Relaxed structures: ZnGaSnSb3

Films of ZnGaSnSb3 were cut with (010) or (100) faces. Each has the bulk's composition, and bare surfaces. Indices refer to the conventional cell of the ordered crystal (Imm2). On the tetragonal axes of the simpler crystal in which Zn and Ga aren't told apart, (010) is of the type {100} and (100) is of the type {100}. The in-plane lattice was held at the bulk's, and all atoms relaxed.

The (010) surface of ZnGaSnSb3 (Imm2), 8.9 Å film, relaxed in PBEsol:
24
Lattice="4.4145 0 0 0 18.5667 0 0 0 19.6532" pbc="T T F"
Sb 0 7.639 6.229
Sb 0 14.71 6.303
Sb 0 0.454 7.016
Zn 2.207 8.764 7.066
Sn 2.207 16.204 7.328
Ga 2.207 1.835 7.48
Sb 2.207 11.228 7.975
Ga 0 12.693 8.027
Sn 0 5.667 8.214
Sb 2.207 4.063 8.963
Zn 0 0.273 9.669
Sb 0 8.084 9.71
Sb 2.207 17.367 9.943
Zn 2.207 9.556 9.984
Sb 0 13.347 10.69
Sn 2.207 14.951 11.439
Ga 2.207 3.409 11.627
Sb 0 1.945 11.678
Ga 0 11.118 12.173
Sn 0 6.921 12.325
Sb 2.207 9.737 12.637
Zn 0 18.047 12.588
Sb 2.207 5.427 13.35
Sb 2.207 16.923 13.424

The (100) surface of ZnGaSnSb3 (Imm2), 8.8 Å film, relaxed in PBEsol:
24
Lattice="18.5667 0 0 0 4.4355 0 0 0 19.6216" pbc="T T F"
Sb 4.347 0 6.045
Sb 16.338 0 6.328
Sb 11.73 0 6.837
Ga 3.15 2.218 7.008
Sn 14.755 2.218 7.09
Zn 10.335 2.218 7.182
Sn 6.361 0 8.064
Sb 0.85 2.218 8.277
Zn 17.962 0 8.438
Sb 8.07 2.218 8.56
Ga 11.996 0 9.462
Sb 13.571 2.218 9.643
Sb 4.288 0 9.978
Ga 2.713 2.218 10.16
Sb 17.354 0 11.062
Zn 8.678 2.218 11.183
Sb 10.134 0 11.345
Sn 15.644 2.218 11.558
Zn 1.051 0 12.439
Sn 5.472 0 12.532
Ga 12.433 0 12.613
Sb 2.447 2.218 12.785
Sb 7.055 2.218 13.293
Sb 13.63 2.218 13.577
